Relaxed point defects in AlTaO4 (C2/m)

Each is one defect in a periodic cell, named by the atoms that it adds and removes. Nearby atoms may have rearranged, and its site needn't be the most stable one. Unless it was free, the lattice is the bulk crystal's, which may come from another functional.

One interstitial Ni atom (Al16NiO64Ta16, charge +2), loosely relaxed in r2SCAN:
97
Lattice="1.9632 7.5566 -6.1511 1.9632 -7.5566 -6.1511 -10.1684 0 -6.1535" pbc="T T T"
Al -4.433 -0.016 -16.48
O -6.252 -0.008 -16.212
O -4.321 -0.007 -14.508
Al -3.953 -1.899 -14.29
Al -3.971 1.876 -14.28
O -5.891 -1.897 -14.131
O 0.177 -0.044 -14.095
O -5.911 1.886 -14.139
Ta -6.368 -3.787 -13.925
Ta -6.39 -0.011 -13.934
Ta -6.418 3.769 -13.945
O -3.793 -1.902 -12.476
O 2.264 -0.009 -12.452
O -3.787 1.88 -12.474
O -6.516 -3.788 -12.125
O -0.503 -1.92 -12.131
O -6.536 -0.009 -12.135
O -0.436 1.921 -12.14
O -6.558 3.769 -12.147
Ta -3.971 -5.68 -10.686
Ta -3.973 -1.896 -10.688
Ta -3.948 1.877 -10.674
Ta -3.948 5.66 -10.674
Ta 2.134 -0.014 -10.645
O 1.612 -1.9 -10.461
O -4.441 -0.011 -10.477
O 1.602 1.889 -10.461
O -4.43 3.769 -10.481
O -4.424 -3.788 -10.446
Al -6.383 -3.789 -10.32
Al -0.323 -1.914 -10.329
Al -6.397 -0.002 -10.329
Al -0.334 1.792 -10.268
Al -6.387 3.769 -10.334
O -0.081 3.768 -10.307
O -6.019 -5.675 -10.11
O -8.202 -3.788 -10.064
O 0.017 -3.789 -10.054
O -6.018 -1.901 -10.11
O -8.214 -0.01 -10.061
O 0.025 -0.03 -10.076
O -6.017 1.881 -10.107
O -6.018 5.656 -10.107
O -2.15 5.701 -10.051
O -2.16 -5.67 -10.018
O -2.161 -1.906 -10.016
O -2.151 1.837 -10.049
O -8.2 3.769 -10.046
O -4.103 -5.731 -8.391
O -6.29 -3.788 -8.351
O 2.001 -3.788 -8.39
O -4.104 -1.841 -8.389
O -6.284 -0.011 -8.357
O 1.983 -0.016 -8.398
O -4.092 1.89 -8.393
O -0.201 1.91 -8.358
O -6.271 3.769 -8.351
O 1.936 3.768 -8.447
O -4.092 5.647 -8.394
O -0.201 5.627 -8.359
O -0.24 -5.658 -8.335
O -0.239 -1.918 -8.338
Al 0.209 -3.787 -8.116
Al -5.936 -1.895 -8.129
Al 0.191 -0.011 -8.095
Al -5.915 1.881 -8.138
O -7.874 -1.904 -7.989
O -7.854 1.879 -7.98
O -1.769 3.769 -7.981
Al 0.168 3.768 -8.011
Ta -2.311 -5.777 -7.906
O -1.938 -3.787 -7.851
Ta -2.311 -1.798 -7.905
O -1.785 0.025 -7.942
Ta -8.353 -0.006 -7.783
Ta -2.32 1.913 -7.785
Ta -2.32 5.625 -7.784
O 0.338 -3.785 -6.319
O -5.752 -1.899 -6.323
O 0.301 -0.012 -6.3
O -5.756 1.883 -6.324
O 0.331 3.77 -6.259
Ni -2.305 -3.788 -5.998
O -2.393 -1.942 -5.989
O -8.5 -0.011 -5.984
O -2.466 1.901 -5.981
Ta 0.201 -3.788 -4.502
Ta 0.171 -0.006 -4.493
Ta 0.18 3.769 -4.455
O -0.36 -1.909 -4.306
O -6.403 -0.008 -4.326
O -0.352 1.881 -4.311
Al -2.286 1.895 -4.179
Al -2.296 -1.811 -4.117
O -1.938 0.011 -3.925
O 0.02 -0.003 -2.247
Al -1.772 -0.009 -1.945

One interstitial Ni atom (Al16NiO64Ta16, charge +4, atomic moments summing to 1.8 μB), loosely relaxed in r2SCAN:
97
Lattice="1.9632 7.5566 -6.1511 1.9632 -7.5566 -6.1511 -10.1684 0 -6.1535" pbc="T T T"
Al -4.434 -0.012 -16.492
O -6.249 -0.001 -16.221
O -4.328 0.007 -14.522
Al -3.952 -1.886 -14.308
Al -3.977 1.872 -14.291
O -5.918 1.907 -14.155
O -5.9 -1.883 -14.126
O 0.186 -0.044 -14.101
Ta -6.376 -3.773 -13.929
Ta -6.393 0.004 -13.948
Ta -6.381 3.783 -13.905
O -3.793 -1.888 -12.5
O 2.265 0.009 -12.461
O -3.794 1.906 -12.492
O -0.507 -1.908 -12.151
O -0.398 1.993 -12.177
O -6.477 -3.774 -12.12
O -6.538 0.011 -12.147
O -6.569 3.783 -12.129
Ta -3.982 -5.672 -10.722
Ta -3.983 -1.876 -10.721
Ta 2.141 -0.01 -10.655
Ta -3.949 1.897 -10.693
Ta -3.949 5.67 -10.693
O 1.609 -1.888 -10.464
O -4.44 0.005 -10.499
O 1.615 1.911 -10.465
O -4.435 3.783 -10.49
O -4.402 -3.773 -10.437
Al -0.317 -1.895 -10.36
O -0.067 3.783 -10.366
Al -6.338 -3.773 -10.316
Al -6.397 0.023 -10.341
Al -0.341 1.797 -10.278
Al -6.389 3.783 -10.314
O -6.014 -5.66 -10.13
O -8.169 -3.773 -10.142
O 0.013 -3.773 -10.065
O -6.014 -1.887 -10.131
O -8.213 0.012 -10.071
O 0.025 -0.013 -10.096
O -6.022 1.897 -10.119
O -2.146 1.858 -10.075
O -6.022 5.67 -10.118
O -2.145 5.709 -10.074
O -2.161 -5.66 -10.03
O -2.161 -1.887 -10.03
O -8.213 3.783 -10.015
O 1.952 3.783 -8.469
O -4.114 -5.751 -8.397
O -6.298 -3.773 -8.358
O -4.113 -1.796 -8.397
O -6.292 0.003 -8.372
O 1.983 0.009 -8.417
O -4.094 1.907 -8.414
O -0.188 1.942 -8.381
O -6.278 3.783 -8.359
O -0.188 5.625 -8.38
O -4.094 5.658 -8.414
O -0.242 -5.642 -8.349
O 1.963 -3.774 -8.321
O -0.242 -1.904 -8.348
Al 0.167 -3.774 -8.152
Al -5.915 1.896 -8.157
Al -5.94 -1.862 -8.139
Al 0.202 0.016 -8.102
Ta -2.318 -5.799 -7.988
O -7.881 -1.897 -8.005
Ta -2.318 -1.747 -7.988
O -7.864 1.893 -7.976
O -1.75 3.783 -7.985
Al 0.171 3.783 -7.972
O -1.986 -3.773 -7.913
O -1.777 0.054 -7.949
Ta -8.356 0.006 -7.797
Ta -2.33 1.94 -7.801
Ta -2.33 5.627 -7.801
O -0.058 -3.773 -6.295
O -5.757 -1.894 -6.341
O 0.302 0.002 -6.311
O -5.757 1.899 -6.35
O 0.378 3.784 -6.241
Ni -2.031 -3.774 -6.052
O -2.361 -1.984 -6.027
O -8.501 -0.002 -5.996
O -2.471 1.918 -5.999
Ta 0.177 0.02 -4.504
Ta 0.226 -3.774 -4.374
Ta 0.177 3.783 -4.445
O -0.348 -1.901 -4.314
O -6.403 0.005 -4.346
O -0.354 1.898 -4.314
Al -2.28 1.905 -4.209
Al -2.304 -1.788 -4.127
O -1.939 0.023 -3.945
O 0.019 0.001 -2.266
Al -1.762 -0.005 -1.951

One interstitial Ni atom (Al16NiO64Ta16), loosely relaxed in r2SCAN:
97
Lattice="1.9632 7.5566 -6.1511 1.9632 -7.5566 -6.1511 -10.1684 0 -6.1535" pbc="T T T"
Al -4.407 -0.042 -16.516
O -6.237 -0.004 -16.219
O -4.304 -0.026 -14.521
Al -3.937 -1.9 -14.28
Al -3.927 1.8 -14.348
O -5.908 -1.889 -14.125
O 0.197 0.001 -14.125
O -5.855 1.89 -14.14
Ta -6.392 -0.003 -13.963
Ta -6.408 -3.781 -13.932
Ta -6.366 3.776 -13.921
O -3.778 -1.897 -12.481
O 2.288 0.002 -12.471
O -3.734 1.915 -12.519
Ni -3.659 3.772 -12.505
O -6.553 0.022 -12.163
O -6.557 -3.782 -12.131
O -0.461 -1.883 -12.134
O -0.466 1.887 -12.139
O -6.535 3.777 -12.105
Ta -3.925 -5.699 -10.679
Ta -3.926 -1.863 -10.679
Ta 2.136 -0.001 -10.669
O -4.422 0.035 -10.552
Ta -3.913 1.986 -10.632
Ta -3.913 5.566 -10.632
O -4.426 -3.781 -10.484
O 1.632 -1.887 -10.471
O 1.645 1.891 -10.472
Al -6.37 0.037 -10.365
Al -6.359 -3.782 -10.343
Al -0.319 -1.885 -10.326
Al -0.31 1.894 -10.326
Al -6.419 3.776 -10.283
O -6.008 -5.695 -10.122
O -2.135 -5.68 -10.062
O 0.044 -3.779 -10.105
O -6.008 -1.869 -10.121
O -2.136 -1.878 -10.062
O -8.2 0.002 -10.068
O 0.055 0.005 -10.101
O -6.029 1.895 -10.102
O -4.513 3.776 -10.08
O 0.069 3.778 -10.093
O -6.029 5.657 -10.101
O -8.182 -3.782 -10.039
O -2.128 1.893 -10.032
O -8.228 3.776 -10.041
O -2.128 5.662 -10.034
O -4.07 -5.723 -8.425
O -0.203 -5.665 -8.351
O -6.221 -3.781 -8.375
O 1.97 -3.78 -8.396
O -0.203 -1.892 -8.353
O -4.071 -1.839 -8.421
O -6.267 0.02 -8.369
O 1.988 0.006 -8.407
O -4.073 1.826 -8.388
O 2.011 3.776 -8.374
O -4.073 5.727 -8.388
O -0.192 1.893 -8.347
O -6.32 3.776 -8.304
O -0.192 5.663 -8.346
Al -5.89 -1.807 -8.198
Al 0.158 -3.779 -8.12
Al 0.169 0.003 -8.13
Al -5.9 1.895 -8.128
Al 0.176 3.777 -8.118
O -1.795 -3.779 -7.983
O -7.82 -1.896 -7.992
O -1.766 -0.002 -7.976
O -7.871 1.884 -7.974
O -1.793 3.778 -7.971
Ta -2.282 -5.674 -7.794
Ta -2.282 -1.883 -7.795
Ta -8.355 -0.002 -7.812
Ta -2.28 1.884 -7.787
Ta -2.28 5.672 -7.787
O -5.704 -1.928 -6.367
O 0.317 -3.778 -6.305
O 0.324 -0.003 -6.32
O -5.742 1.893 -6.33
O 0.314 3.778 -6.31
O -2.426 -1.887 -5.988
O -8.517 -0.03 -6.012
O -2.424 1.881 -5.983
Ta 0.192 -3.779 -4.499
Ta 0.173 -0.002 -4.517
Ta 0.153 3.777 -4.507
O -6.384 -0.041 -4.404
O -0.316 -1.893 -4.318
O -0.331 1.885 -4.32
Al -2.273 -1.895 -4.173
Al -2.282 1.884 -4.176
O -1.908 -0.007 -3.949
O 0.025 -0.007 -2.256
Al -1.794 -0.004 -1.979

One interstitial Ni atom (Al16NiO64Ta16, charge +1, atomic moments summing to 1 μB), loosely relaxed in r2SCAN:
97
Lattice="1.9632 7.5566 -6.1511 1.9632 -7.5566 -6.1511 -10.1684 0 -6.1535" pbc="T T T"
Al -4.437 -0.012 -16.505
O -6.243 -0.005 -16.21
O -4.297 -0.025 -14.524
Al -3.933 -1.9 -14.279
Al -3.927 1.804 -14.331
O -5.881 -1.893 -14.132
O 0.185 -0.002 -14.127
O -5.863 1.89 -14.137
Ta -6.395 -3.78 -13.951
Ta -6.392 -0.006 -13.957
Ta -6.393 3.777 -13.943
O -3.766 -1.907 -12.474
O 2.28 -0.001 -12.468
O -3.77 1.847 -12.485
Ni -3.851 3.777 -12.404
O -6.534 0.004 -12.152
O -6.534 -3.781 -12.146
O -0.465 -1.893 -12.132
O -0.469 1.888 -12.135
O -6.567 3.776 -12.13
Ta -3.914 -5.654 -10.67
Ta -3.914 -1.907 -10.67
Ta 2.131 -0.004 -10.668
Ta -3.917 1.834 -10.601
Ta -3.917 5.718 -10.601
O -4.437 -3.78 -10.466
O 1.633 -1.89 -10.47
O -4.434 -0.02 -10.5
O 1.643 1.89 -10.468
O -4.401 3.776 -10.458
Al -6.378 -3.781 -10.352
Al -6.4 0.007 -10.354
Al -0.311 -1.891 -10.32
Al -0.3 1.887 -10.326
Al -6.412 3.776 -10.323
O -6.016 -5.667 -10.103
O -2.132 -5.667 -10.06
O 0.052 -3.78 -10.098
O -6.016 -1.894 -10.103
O -2.132 -1.893 -10.061
O -8.207 0.001 -10.059
O 0.056 0.001 -10.098
O -6.001 1.892 -10.114
O -2.128 1.861 -10.055
O 0.061 3.776 -10.098
O -6.001 5.661 -10.114
O -2.127 5.692 -10.055
O -8.182 -3.78 -10.029
O -8.216 3.777 -10.049
O -4.07 -5.7 -8.408
O 1.985 -3.78 -8.391
O -4.07 -1.86 -8.408
O -6.26 0.021 -8.373
O 1.99 0 -8.397
O -4.067 1.868 -8.42
O -6.255 3.776 -8.371
O 1.992 3.777 -8.389
O -4.067 5.685 -8.42
O -0.203 -5.668 -8.348
O -6.203 -3.78 -8.292
O -0.203 -1.892 -8.348
O -0.202 1.89 -8.345
O -0.202 5.663 -8.345
Al -5.89 -1.808 -8.18
Al 0.167 -3.78 -8.119
Al 0.171 -0.004 -8.125
Al -5.897 1.896 -8.128
Al 0.169 3.777 -8.125
O -1.79 -3.78 -7.978
O -7.826 -1.893 -7.986
O -1.778 -0.001 -7.976
O -7.844 1.89 -7.981
O -1.795 3.777 -7.992
Ta -2.278 -5.671 -7.786
Ta -2.278 -1.888 -7.786
Ta -8.355 0.003 -7.806
Ta -2.266 1.885 -7.777
Ta -2.266 5.669 -7.777
O 0.323 -3.78 -6.307
O -5.733 -1.851 -6.334
O 0.317 -0.002 -6.318
O -5.729 1.904 -6.323
O 0.306 3.777 -6.317
O -2.432 -1.892 -5.984
O -8.498 -0.008 -6.001
O -2.428 1.889 -5.981
Ta 0.186 -3.78 -4.506
Ta 0.168 -0.001 -4.517
Ta 0.161 3.776 -4.514
O -0.32 -1.894 -4.317
O -6.397 0.016 -4.35
O -0.33 1.887 -4.319
Al -2.263 -1.89 -4.174
Al -2.274 1.888 -4.169
O -1.907 -0.004 -3.947
O 0.027 -0.004 -2.246
Al -1.792 0.001 -1.974

One interstitial Ni atom (Al16NiO64Ta16, charge +3, atomic moments summing to 0.9 μB), loosely relaxed in r2SCAN:
97
Lattice="1.9632 7.5566 -6.1511 1.9632 -7.5566 -6.1511 -10.1684 0 -6.1535" pbc="T T T"
Al -4.435 -0.01 -16.494
O -6.249 0.005 -16.224
O -4.325 0.005 -14.521
Al -3.956 -1.887 -14.307
Al -3.976 1.874 -14.295
O -5.916 1.904 -14.157
O -5.898 -1.885 -14.139
O 0.185 -0.047 -14.114
Ta -6.376 -3.773 -13.924
Ta -6.391 -0.003 -13.945
Ta -6.388 3.784 -13.92
O -3.793 -1.889 -12.498
O 2.259 0.013 -12.461
O -3.794 1.905 -12.492
O -0.39 1.962 -12.176
O -6.483 -3.774 -12.123
O -0.504 -1.907 -12.149
O -6.538 0.01 -12.147
O -6.567 3.783 -12.137
Ta -3.98 -5.672 -10.714
Ta -3.98 -1.876 -10.714
Ta 2.14 -0.002 -10.652
Ta -3.951 1.895 -10.692
Ta -3.951 5.671 -10.692
O 1.611 -1.885 -10.465
O -4.439 0.007 -10.497
O -4.435 3.783 -10.492
O -4.405 -3.774 -10.441
Al -0.319 -1.895 -10.352
O 1.617 1.91 -10.443
O -0.069 3.783 -10.361
Al -6.346 -3.773 -10.323
Al -6.398 0.02 -10.343
Al -0.335 1.797 -10.282
Al -6.392 3.783 -10.321
O -6.012 -5.66 -10.124
O -8.173 -3.774 -10.136
O 0.013 -3.773 -10.064
O -6.012 -1.887 -10.124
O -8.213 0.006 -10.073
O 0.026 -0.012 -10.094
O -6.021 1.898 -10.119
O -2.146 1.863 -10.076
O -6.021 5.669 -10.119
O -2.146 5.703 -10.076
O -2.162 -5.662 -10.034
O -2.162 -1.884 -10.035
O -8.213 3.783 -10.026
O 1.951 3.783 -8.464
O -4.11 -5.748 -8.398
O -0.247 -5.643 -8.358
O -6.295 -3.773 -8.36
O -0.248 -1.903 -8.358
O -4.11 -1.8 -8.398
O -6.288 0.005 -8.371
O 1.983 -0.003 -8.411
O -4.093 1.909 -8.413
O -0.191 1.94 -8.378
O -6.274 3.783 -8.36
O -0.19 5.626 -8.378
O -4.093 5.657 -8.412
O 1.966 -3.774 -8.326
Al -5.919 1.897 -8.156
Al 0.17 -3.773 -8.14
Al -5.94 -1.864 -8.144
Al 0.199 0.01 -8.103
Ta -2.315 -5.797 -7.966
O -7.879 -1.894 -8.006
Ta -2.315 -1.75 -7.966
O -1.778 0.056 -7.962
O -7.861 1.895 -7.988
O -1.751 3.783 -7.987
Al 0.175 3.783 -7.978
O -1.99 -3.773 -7.911
Ta -8.355 0.013 -7.794
Ta -2.327 1.937 -7.801
Ta -2.327 5.629 -7.801
O -0.03 -3.773 -6.299
O -5.757 -1.894 -6.341
O 0.296 -0.002 -6.31
O -5.756 1.899 -6.346
O 0.364 3.783 -6.242
Ni -2.06 -3.774 -6.048
O -2.353 -1.953 -6.025
O -8.5 -0.001 -5.996
O -2.467 1.917 -5.998
Ta 0.177 0.012 -4.501
Ta 0.224 -3.774 -4.408
Ta 0.175 3.783 -4.443
O -0.346 -1.9 -4.293
O -6.403 0.003 -4.345
O -0.353 1.895 -4.314
Al -2.282 1.904 -4.201
Al -2.298 -1.788 -4.131
O -1.938 0.021 -3.944
O 0.019 0.013 -2.26
Al -1.764 -0.001 -1.953
